Relaxed structures from a DFT study of interstitial Fe at the perfect screw dislocation in Si (Fd-3m)

They can include metastable forms and reference structures, such as a clean host or a free molecule. Learned potentials proposed many of the starting structures, and made any amorphous part.

The defect in the dipole's cell (FeSi576, net moment 2 μB), relaxed in r2SCAN:
577
Lattice="20.3435 -18.8596 1.9249 19.8426 18.8596 -1.9245 0 0 15.3992" pbc="T T T"
Si 28.888 9.818 -0.949
Si 13.284 8.965 -0.688
Si 26.654 9.075 -0.728
Si 13.278 6.61 -0.624
Si 24.411 13.01 -0.572
Si 17.763 5.876 -0.458
Si 24.436 5.928 -0.526
Si 19.972 9.04 -0.491
Si 15.504 9.77 -0.549
Si 22.194 9.845 -0.532
Si 15.505 12.127 -0.517
Si 22.188 12.204 -0.483
Si 19.98 6.684 -0.447
Si 17.721 12.936 -0.446
Si 17.791 3.522 -0.318
Si 17.702 15.292 -0.318
Si 19.914 16.104 -0.292
Si 15.735 0.364 -0.027
Si 39.058 0.383 0.004
Si 19.85 18.456 -0.049
Si 13.57 -0.452 0.05
Si 5.596 0.442 0.08
Si 28.796 0.528 0.285
Si 24.644 -3.504 0.398
Si 13.504 -2.811 0.361
Si 5.486 2.787 0.358
Si 34.485 3.463 0.379
Si 26.865 -2.695 0.541
Si 11.318 -3.701 0.645
Si 32.256 2.668 0.559
Si 7.718 3.511 0.608
Si 11.306 -6.02 0.721
Si 7.71 5.885 0.704
Si 29.144 -6.668 0.839
Si 30.009 6.681 0.863
Si 30.017 9.037 0.93
Si 9.053 -6.683 1.047
Si 9.925 9.018 0.972
Si 9.925 6.654 1.051
Si 31.359 -5.898 1.185
Si 27.759 6.005 1.179
Si 12.16 9.763 1.192
Si 25.544 9.851 1.244
Si 31.351 -3.522 1.279
Si 27.743 3.685 1.259
Si 14.409 5.845 1.348
Si 25.544 12.215 1.304
Si 6.763 -2.663 1.379
Si 12.204 2.679 1.351
Si 16.632 6.644 1.442
Si 23.322 6.708 1.41
Si 16.626 9 1.391
Si 23.317 9.066 1.376
Si 18.846 9.807 1.433
Si 14.378 12.917 1.391
Si 4.545 -3.486 1.5
Si 33.579 -2.79 1.527
Si 25.56 2.795 1.537
Si 14.425 3.487 1.495
Si 21.103 5.904 1.485
Si 18.838 12.163 1.473
Si 21.056 12.968 1.465
Si 10.286 -0.548 1.604
Si 18.915 2.736 1.641
Si 21.125 3.548 1.619
Si 21.03 15.322 1.604
Si 33.48 -0.439 1.794
Si 25.503 0.435 1.841
Si 23.337 -0.381 1.919
Si 2.197 0.417 1.904
Si 12.405 0.355 1.884
Si 18.988 0.386 1.907
Si 35.702 0.362 1.901
Si 16.782 -0.431 1.957
Si 6.676 -0.338 2.027
Si 19.171 -16.128 2.193
Si 21.378 -15.305 2.204
Si 21.278 -3.54 2.21
Si 16.832 -2.784 2.188
Si 35.642 2.702 2.245
Si 21.347 -12.95 2.334
Si 19.086 -6.702 2.339
Si 14.619 -3.588 2.292
Si 23.488 -2.723 2.257
Si 4.364 3.576 2.286
Si 16.87 -12.226 2.375
Si 23.565 -12.146 2.409
Si 16.87 -9.865 2.425
Si 23.565 -9.789 2.441
Si 19.093 -9.059 2.382
Si 14.631 -5.943 2.422
Si 21.305 -5.894 2.35
Si 14.642 -13.031 2.46
Si 25.79 -6.626 2.515
Si 10.154 -2.772 2.513
Si 12.411 -9.087 2.626
Si 25.785 -8.982 2.579
Si 12.415 -6.74 2.633
Si 28.04 -3.494 2.585
Si 31.128 3.511 2.598
Si 28.027 -5.862 2.704
Si 8.813 2.869 2.655
Si 31.142 5.868 2.719
Si 28.805 0.563 2.809
Si 8.71 0.563 2.931
Si 28.889 9.834 2.909
Si 7.933 -5.865 3.039
Si 11.058 5.851 3.044
Si 32.508 -6.746 3.108
Si 28.891 2.869 3.104
Si 26.66 9.076 3.15
Si 7.946 -3.496 3.156
Si 30.248 -2.769 3.226
Si 11.061 3.484 3.184
Si 13.283 6.636 3.232
Si 26.659 6.718 3.164
Si 13.276 8.999 3.167
Si 24.436 5.933 3.333
Si 15.503 9.781 3.298
Si 22.191 9.838 3.316
Si 15.497 12.137 3.326
Si 24.408 13 3.267
Si 34.709 -3.584 3.443
Si 17.756 5.869 3.39
Si 19.976 6.677 3.399
Si 19.97 9.033 3.356
Si 22.187 12.195 3.364
Si 17.716 12.941 3.405
Si 36.924 -2.783 3.546
Si 3.396 -2.718 3.483
Si 15.564 2.698 3.476
Si 17.78 3.512 3.528
Si 24.452 3.578 3.461
Si 17.694 15.297 3.534
Si 22.243 2.768 3.567
Si 19.906 16.108 3.561
Si 26.771 -0.338 3.714
Si 3.242 -0.377 3.818
Si 36.878 -0.429 3.774
Si 15.606 0.356 3.831
Si 22.292 0.418 3.833
Si 32.499 0.36 3.846
Si 39.084 0.386 3.83
Si 19.835 18.458 3.824
Si 13.381 -0.459 3.932
Si 20.102 -0.402 3.86
Si 5.407 0.438 3.898
Si 22.5 -16.093 4.103
Si 18.02 -15.344 4.134
Si 17.951 -3.569 4.128
Si 20.162 -2.754 4.106
Si 30.382 -0.546 4.134
Si 24.636 -3.486 4.244
Si 13.49 -2.803 4.21
Si 5.476 2.796 4.21
Si 34.516 3.488 4.242
Si 18.003 -12.988 4.276
Si 24.687 -12.93 4.336
Si 20.224 -12.18 4.267
Si 20.219 -9.822 4.309
Si 15.754 -6.726 4.334
Si 22.437 -6.658 4.3
Si 17.972 -5.924 4.258
Si 13.534 -12.241 4.438
Si 15.755 -9.083 4.366
Si 22.441 -9.017 4.351
Si 24.66 -5.849 4.396
Si 26.856 -2.664 4.363
Si 32.294 2.682 4.402
Si 26.91 -12.148 4.507
Si 13.537 -9.887 4.504
Si 26.91 -9.793 4.52
Si 11.258 -3.525 4.46
Si 7.659 3.687 4.495
Si 11.265 -5.899 4.558
Si 7.669 6.006 4.57
Si 29.147 -6.684 4.694
Si 30.011 6.665 4.707
Si 29.139 -9.042 4.767
Si 9.929 9.027 4.823
Si 30.015 9.025 4.776
Si 9.048 -6.663 4.907
Si 9.921 6.668 4.896
Si 31.399 -6.02 5.019
Si 27.799 5.888 5.043
Si 31.412 -3.701 5.092
Si 27.801 3.513 5.145
Si 12.158 9.778 5.069
Si 25.529 9.874 5.093
Si 6.773 -2.695 5.2
Si 12.214 2.649 5.229
Si 14.408 5.833 5.195
Si 16.626 9 5.238
Si 23.311 9.067 5.228
Si 25.53 12.228 5.157
Si 14.383 12.911 5.249
Si 4.551 -3.503 5.338
Si 14.433 3.47 5.348
Si 21.095 5.908 5.335
Si 16.63 6.641 5.291
Si 23.313 6.711 5.261
Si 18.848 9.805 5.28
Si 18.843 12.162 5.318
Si 21.062 12.971 5.312
Si 33.597 -2.81 5.376
Si 25.573 2.788 5.39
Si 21.039 15.328 5.448
Si 8.691 0.533 5.452
Si 18.906 2.737 5.487
Si 21.117 3.553 5.467
Si 33.664 -0.451 5.677
Si 6.572 -0.371 5.732
Si 18.968 0.385 5.732
Si 25.689 0.443 5.661
Si 16.779 -0.434 5.76
Si 23.464 -0.372 5.762
Si 2.198 0.416 5.803
Si 35.829 0.363 5.756
Si 12.301 0.324 5.878
Si 19.16 -16.124 6.019
Si 21.374 -15.313 6.044
Si 16.825 -2.784 6.028
Si 14.614 -3.594 6.136
Si 21.289 -3.529 6.065
Si 23.505 -2.715 6.116
Si 35.676 2.703 6.096
Si 4.358 3.575 6.138
Si 21.352 -12.957 6.18
Si 16.88 -12.212 6.226
Si 19.098 -9.05 6.234
Si 19.092 -6.694 6.193
Si 21.312 -5.886 6.202
Si 14.658 -13.015 6.325
Si 23.571 -12.154 6.258
Si 16.876 -9.855 6.277
Si 23.564 -9.797 6.29
Si 14.63 -5.948 6.263
Si 12.405 -9.088 6.448
Si 25.791 -9.014 6.422
Si 12.407 -6.731 6.435
Si 25.785 -6.652 6.358
Si 28.008 -3.499 6.406
Si 8.822 2.755 6.362
Si 31.124 3.482 6.447
Si 28.01 -5.866 6.546
Si 10.163 -2.881 6.506
Si 31.134 5.852 6.565
Si 30.361 -0.576 6.655
Si 10.267 -0.576 6.782
Si 28.887 9.821 6.754
Si 7.916 -5.86 6.899
Si 30.256 -2.883 6.931
Si 11.041 5.846 6.887
Si 32.503 -6.727 7.005
Si 7.915 -3.495 7.035
Si 11.03 3.478 7.006
Si 26.65 6.728 6.967
Si 13.283 8.965 7.011
Si 26.654 9.077 6.973
Si 28.914 2.759 7.086
Si 13.278 6.61 7.075
Si 15.503 9.771 7.148
Si 24.411 13.01 7.128
Si 17.762 5.877 7.241
Si 24.436 5.928 7.175
Si 19.972 9.041 7.209
Si 22.193 9.846 7.168
Si 15.504 12.128 7.177
Si 22.187 12.204 7.217
Si 34.712 -3.597 7.297
Si 3.414 -2.72 7.324
Si 15.58 2.707 7.335
Si 24.447 3.573 7.307
Si 19.98 6.684 7.253
Si 17.722 12.93 7.252
Si 36.921 -2.786 7.405
Si 22.236 2.768 7.408
Si 17.79 3.523 7.382
Si 17.701 15.284 7.379
Si 19.912 16.102 7.406
Si 32.398 0.321 7.551
Si 22.288 0.415 7.637
Si 19.855 18.454 7.648
Si 3.373 -0.376 7.676
Si 20.081 -0.402 7.687
Si 26.666 -0.37 7.708
Si 36.879 -0.435 7.665
Si 15.735 0.365 7.673
Si 39.067 0.386 7.702
Si 13.57 -0.452 7.75
Si 5.597 0.442 7.779
Si 22.489 -16.09 7.957
Si 18.042 -15.339 7.98
Si 17.942 -3.564 7.974
Si 20.154 -2.753 7.952
Si 28.786 0.534 7.988
Si 18.012 -12.985 8.124
Si 20.23 -12.178 8.113
Si 22.437 -6.662 8.15
Si 17.965 -5.921 8.107
Si 24.645 -3.503 8.097
Si 13.504 -2.811 8.061
Si 5.486 2.787 8.056
Si 34.53 3.47 8.082
Si 24.688 -12.929 8.195
Si 20.222 -9.823 8.157
Si 15.75 -9.082 8.217
Si 22.443 -9.019 8.199
Si 15.745 -6.724 8.185
Si 24.66 -5.861 8.243
Si 26.866 -2.694 8.24
Si 32.315 2.643 8.216
Si 13.523 -12.23 8.291
Si 11.319 -3.7 8.345
Si 7.717 3.51 8.307
Si 26.904 -12.128 8.405
Si 13.522 -9.866 8.351
Si 26.907 -9.777 8.397
Si 11.306 -6.019 8.421
Si 7.709 5.885 8.403
Si 29.143 -6.669 8.539
Si 29.143 -9.033 8.618
Si 30.014 6.671 8.557
Si 30.021 9.03 8.627
Si 9.053 -6.681 8.749
Si 9.924 9.017 8.671
Si 9.924 6.653 8.751
Si 31.358 -5.901 8.883
Si 27.761 6.006 8.879
Si 12.16 9.76 8.892
Si 25.544 9.851 8.945
Si 31.352 -3.526 8.977
Si 27.752 3.687 8.955
Si 14.408 5.846 9.048
Si 25.543 12.216 9.004
Si 6.762 -2.663 9.079
Si 12.204 2.679 9.051
Si 16.631 6.645 9.141
Si 23.321 6.709 9.11
Si 16.625 9.002 9.09
Si 23.316 9.066 9.076
Si 18.845 9.807 9.134
Si 14.379 12.906 9.091
Si 4.544 -3.486 9.2
Si 33.587 -2.809 9.22
Si 25.566 2.795 9.236
Si 14.424 3.487 9.194
Si 21.102 5.904 9.186
Si 18.837 12.163 9.175
Si 21.055 12.968 9.165
Si 10.285 -0.548 9.303
Si 18.914 2.736 9.341
Si 21.125 3.548 9.32
Si 21.028 15.322 9.303
Si 33.489 -0.467 9.486
Si 25.501 0.436 9.543
Si 23.335 -0.38 9.62
Si 2.2 0.416 9.603
Si 12.405 0.355 9.584
Si 18.988 0.386 9.606
Si 35.707 0.356 9.585
Si 16.782 -0.431 9.656
Si 6.676 -0.338 9.727
Si 19.163 -16.122 9.873
Si 21.372 -15.305 9.897
Si 21.278 -3.539 9.91
Si 16.831 -2.784 9.887
Si 35.667 2.696 9.949
Si 21.347 -12.95 10.032
Si 19.088 -6.7 10.039
Si 21.306 -5.893 10.05
Si 14.619 -3.589 9.992
Si 23.489 -2.723 9.957
Si 4.362 3.575 9.983
Si 16.88 -12.221 10.073
Si 23.565 -12.146 10.108
Si 16.874 -9.862 10.125
Si 23.565 -9.788 10.141
Si 19.095 -9.057 10.082
Si 14.631 -5.944 10.122
Si 14.657 -13.027 10.166
Si 25.79 -6.625 10.215
Si 10.153 -2.772 10.213
Si 31.145 3.486 10.249
Si 12.413 -9.09 10.325
Si 25.785 -8.981 10.278
Si 12.416 -6.741 10.332
Si 28.042 -3.491 10.284
Si 28.028 -5.86 10.403
Si 8.813 2.869 10.355
Si 31.15 5.853 10.412
Si 28.803 0.558 10.51
Si 8.71 0.563 10.631
Si 28.891 9.83 10.606
Si 7.933 -5.864 10.739
Si 11.058 5.851 10.744
Si 32.506 -6.749 10.806
Si 28.901 2.863 10.798
Si 26.661 9.075 10.849
Si 7.945 -3.495 10.856
Si 30.252 -2.764 10.924
Si 11.06 3.484 10.883
Si 13.282 6.636 10.932
Si 26.66 6.718 10.864
Si 13.276 8.998 10.868
Si 24.437 5.933 11.033
Si 15.504 9.779 11
Si 22.19 9.839 11.016
Si 15.498 12.136 11.03
Si 24.407 13 10.967
Si 34.715 -3.599 11.138
Si 17.756 5.869 11.089
Si 19.975 6.677 11.099
Si 19.969 9.034 11.056
Si 22.186 12.196 11.064
Si 17.716 12.942 11.107
Si 36.926 -2.79 11.242
Si 3.394 -2.718 11.182
Si 15.563 2.698 11.176
Si 17.779 3.513 11.228
Si 24.454 3.578 11.159
Si 17.692 15.299 11.236
Si 22.244 2.768 11.266
Si 19.904 16.107 11.262
Si 26.769 -0.339 11.416
Si 3.241 -0.377 11.519
Si 36.877 -0.439 11.454
Si 15.606 0.356 11.531
Si 22.292 0.418 11.533
Si 32.514 0.352 11.508
Si 39.083 0.378 11.525
Si 19.831 18.457 11.525
Si 13.38 -0.459 11.632
Si 20.102 -0.402 11.56
Si 5.406 0.438 11.599
Si 22.496 -16.094 11.797
Si 18.035 -15.346 11.829
Si 17.952 -3.569 11.827
Si 20.163 -2.754 11.806
Si 30.393 -0.537 11.831
Si 24.637 -3.486 11.943
Si 13.49 -2.803 11.91
Si 5.473 2.796 11.909
Si 34.545 3.493 11.919
Si 18.004 -12.99 11.977
Si 24.686 -12.931 12.035
Si 20.225 -12.18 11.967
Si 20.22 -9.822 12.009
Si 15.755 -6.727 12.034
Si 22.437 -6.658 12
Si 17.972 -5.924 11.958
Si 13.54 -12.244 12.14
Si 15.756 -9.084 12.066
Si 22.442 -9.017 12.051
Si 24.66 -5.849 12.095
Si 26.856 -2.664 12.062
Si 32.271 2.701 12.087
Si 26.908 -12.15 12.207
Si 13.538 -9.89 12.203
Si 26.908 -9.796 12.219
Si 11.258 -3.525 12.159
Si 7.658 3.686 12.195
Si 11.265 -5.9 12.256
Si 7.669 6.005 12.27
Si 29.142 -6.689 12.393
Si 30.015 6.655 12.403
Si 29.137 -9.046 12.467
Si 9.928 9.026 12.523
Si 30.017 9.018 12.471
Si 9.049 -6.666 12.605
Si 9.921 6.668 12.596
Si 31.395 -6.033 12.719
Si 27.8 5.886 12.742
Si 31.392 -3.715 12.792
Si 27.808 3.512 12.842
Si 12.158 9.776 12.77
Si 25.53 9.874 12.792
Si 6.772 -2.694 12.9
Si 12.213 2.649 12.928
Si 14.408 5.833 12.895
Si 16.626 9 12.939
Si 23.311 9.067 12.927
Si 25.53 12.227 12.856
Si 4.55 -3.502 13.038
Si 14.433 3.47 13.048
Si 21.095 5.907 13.034
Si 16.631 6.641 12.991
Si 23.313 6.711 12.96
Si 18.848 9.806 12.981
Si 18.842 12.164 13.02
Si 14.384 12.906 12.955
Si 21.062 12.972 13.013
Si 33.59 -2.875 13.086
Si 25.577 2.787 13.087
Si 21.039 15.329 13.149
Si 8.691 0.533 13.152
Si 18.906 2.737 13.186
Si 21.117 3.553 13.166
Si 33.682 -0.541 13.315
Si 6.571 -0.37 13.432
Si 35.837 0.344 13.427
Si 18.968 0.385 13.432
Si 25.69 0.443 13.363
Si 16.779 -0.434 13.459
Si 23.465 -0.372 13.462
Si 2.195 0.414 13.503
Si 12.301 0.324 13.578
Si 19.17 -16.132 13.712
Si 21.38 -15.315 13.745
Si 16.824 -2.785 13.727
Fe 33.634 1.756 13.675
Si 14.614 -3.594 13.836
Si 21.29 -3.529 13.764
Si 23.506 -2.715 13.815
Si 35.733 2.729 13.779
Si 4.358 3.575 13.839
Si 21.352 -12.958 13.88
Si 16.877 -12.213 13.927
Si 19.098 -9.05 13.934
Si 19.093 -6.693 13.893
Si 21.312 -5.886 13.902
Si 14.655 -13.015 14.035
Si 23.571 -12.154 13.958
Si 16.877 -9.855 13.977
Si 23.564 -9.797 13.99
Si 14.63 -5.949 13.962
Si 12.405 -9.088 14.146
Si 25.791 -9.014 14.122
Si 12.407 -6.731 14.133
Si 25.786 -6.651 14.058
Si 28.008 -3.497 14.106
Si 8.822 2.755 14.061
Si 28.01 -5.865 14.245
Si 10.163 -2.882 14.205
Si 31.096 3.5 14.155
Si 30.382 -0.573 14.341
Si 31.13 5.865 14.276
Si 10.267 -0.576 14.482
Si 7.917 -5.861 14.596
Si 30.255 -2.877 14.633
Si 11.041 5.846 14.587
Si 32.502 -6.728 14.708
Si 7.915 -3.496 14.734
Si 11.029 3.478 14.706
Si 26.65 6.727 14.666
Si 28.903 2.756 14.792
Si 34.717 -3.601 15.018
Si 3.414 -2.72 15.024
Si 15.58 2.706 15.035
Si 24.447 3.573 15.004
Si 36.921 -2.775 15.108
Si 22.236 2.767 15.106
Si 22.288 0.414 15.337
Si 32.388 0.379 15.266
Si 3.372 -0.376 15.377
Si 20.081 -0.403 15.386
Si 26.673 -0.371 15.407
Si 36.861 -0.422 15.367
Si 22.49 -16.092 15.66
Si 18.087 -15.334 15.688
Si 17.942 -3.564 15.674
Si 20.154 -2.753 15.651
Si 18.009 -12.979 15.826
Si 20.231 -12.179 15.813
Si 22.437 -6.663 15.85
Si 17.965 -5.921 15.807
Si 24.689 -12.929 15.895
Si 20.222 -9.823 15.857
Si 15.75 -9.081 15.917
Si 22.443 -9.019 15.899
Si 15.745 -6.724 15.885
Si 24.659 -5.862 15.943
Si 13.517 -12.223 15.991
Si 26.904 -12.128 16.105
Si 13.521 -9.861 16.051
Si 26.907 -9.777 16.097
Si 29.143 -9.032 16.318
